Relaxed crystal structures

BaAg2SiS4 (I-42m), relaxed in r2SCAN+rVV10:
{"group": "I-42m", "cell": {"a": 6.739, "c": 7.967}, "sites": [["Ba", "2a", 0, 0, 0], ["Si", "2b", 0, 0, 0.5], ["Ag", "4d", 0, 0.5, 0.25], ["S", "8i", 0.1848, 0.1848, 0.3502]]}

Ag2BeSiS4 (Pc), relaxed in r2SCAN+rVV10:
{"group": "Pc", "cell": {"a": 6.227, "b": 6.249, "c": 9.984, "beta": 128.61}, "sites": [["Ag", "2a", 0, 0.1655, 0], ["Ag", "2a", 0.2423, 0.3233, 0.7441], ["Be", "2a", 0.7545, 0.3126, 0.2454], ["Si", "2a", 0.5049, 0.1857, 0.4964], ["S", "2a", 0.1342, 0.2069, 0.4668], ["S", "2a", 0.4431, 0.3033, 0.275], ["S", "2a", 0.6233, 0.1431, 0.0245], ["S", "2a", 0.8195, 0.3602, 0.7207]]}
